Relaxed structures: Cu(001) on In2O3(110) (bixbyite structure)

The metal film is strained to fit the substrate, and the learned potential PET-MAD placed it. DFT then relaxed the substrate's upper half and the film's two nearest planes, with the rest of the film rigid.

The substrate's slab alone (32 In and 48 O atoms), relaxed in r2SCAN+rVV10:
80
Lattice="-2.9239 8.2699 0 -8.7716 0 0 0 0 31.4873" pbc="T T F"
O -2.297 0.1 5.5
O -5.029 2.054 5.559
O -9.108 2.392 5.707
O -2.67 5.756 5.714
In -7.103 1.827 5.794
In -10.227 4.133 5.922
In -7.319 8.248 5.914
O -6.766 6.178 6.046
O -9.488 8.102 6.023
In -4.64 6.4 6.093
In -1.639 1.166 7.237
O -9.19 5.175 7.426
O -6.83 2.932 7.524
O -2.481 3.176 7.482
In -10.438 6.943 7.495
In -4.596 2.817 7.577
O -4.889 4.915 7.729
O -3.724 7.526 7.733
O -3.763 0.78 7.807
In -7.096 5.075 7.827
O -9.633 8.266 9.02
O -0.692 1.842 9.082
In -10.03 3.982 9.168
O -6.516 6.555 9.336
In -7.315 2.078 9.428
O -2.23 5.849 9.417
In -4.37 6.202 9.388
In -4.593 0.147 9.639
O -5.168 2.296 9.661
O -7.938 4.162 9.713
In -10.425 7.364 10.9
O -2.061 3.374 11.035
O -4.986 4.893 11.02
O -3.862 7.481 11.066
In -1.264 1.314 11.177
In -7.112 5.449 11.177
O -3.351 0.905 11.279
O -7.818 1.244 11.336
O -8.345 7.261 11.34
In -4.188 2.961 11.419
O -8.082 4.238 12.645
In -4.191 6.061 12.721
O -10.743 6.225 12.682
O -5.414 1.909 12.915
In -4.379 0.001 12.972
In -1.461 4.125 12.992
O -6.278 6.359 13.011
O -0.935 2.024 13.232
In -7.494 2.2 13.239
O -3.612 4.016 13.294
In -7.519 5.303 14.493
O -3.33 1.015 14.608
O -3.884 7.039 14.588
O -8.353 7.38 14.648
In -10.433 6.954 14.708
In -4.576 2.824 14.766
O -7.808 0.797 14.923
O -6.688 3.379 14.934
O -9.631 4.886 14.935
In -1.243 0.892 14.988
O -3.714 4.145 16.221
O -6.505 6.028 16.187
In -7.09 8.144 16.315
O -9.409 2.448 16.478
O -5.148 1.718 16.621
In -7.274 2.081 16.639
In -4.378 6.211 16.571
O -11.019 6.461 16.749
O -2.056 0.004 16.906
In -1.642 4.295 16.88
In -4.599 3.344 18.049
In -1.234 1.372 18.214
O -6.707 3.369 18.191
In -7.084 5.436 18.195
O -7.791 7.514 18.23
O -8.035 0.693 18.341
In -9.831 7.216 18.275
O -9.208 5.189 18.39
O -2.602 2.869 18.511
O -4.944 5.438 18.485

The strained film alone (48 Cu atoms), relaxed in r2SCAN+rVV10:
48
Lattice="-2.9239 8.2699 0 -8.7716 0 0 0 0 31.4873" pbc="T T F"
Cu -8.893 0.541 20.479
Cu -5.482 1.23 20.479
Cu -2.07 1.919 20.479
Cu -7.431 2.609 20.479
Cu -4.02 3.298 20.479
Cu -9.38 3.987 20.479
Cu -5.969 4.676 20.479
Cu -2.558 5.365 20.479
Cu -7.918 6.054 20.479
Cu -4.507 6.744 20.479
Cu -9.867 7.433 20.479
Cu -6.456 8.122 20.479
Cu -1.827 0.198 22.272
Cu -7.188 0.887 22.272
Cu -3.776 1.576 22.272
Cu -9.137 2.265 22.272
Cu -5.726 2.954 22.272
Cu -2.315 3.644 22.272
Cu -7.675 4.333 22.272
Cu -4.264 5.022 22.272
Cu -9.624 5.711 22.272
Cu -6.213 6.4 22.272
Cu -2.802 7.089 22.272
Cu -8.162 7.779 22.272
Cu -8.893 0.544 24.129
Cu -5.482 1.233 24.129
Cu -2.071 1.922 24.129
Cu -7.431 2.611 24.129
Cu -4.02 3.3 24.129
Cu -9.38 3.989 24.129
Cu -5.969 4.679 24.129
Cu -2.558 5.368 24.129
Cu -7.918 6.057 24.129
Cu -4.507 6.746 24.129
Cu -9.867 7.435 24.129
Cu -6.456 8.124 24.129
Cu -1.827 0.199 25.909
Cu -7.187 0.888 25.909
Cu -3.776 1.577 25.909
Cu -9.137 2.267 25.909
Cu -5.725 2.956 25.909
Cu -2.314 3.645 25.909
Cu -7.675 4.334 25.909
Cu -4.263 5.023 25.909
Cu -9.624 5.712 25.909
Cu -6.213 6.402 25.909
Cu -2.801 7.091 25.909
Cu -8.162 7.78 25.909
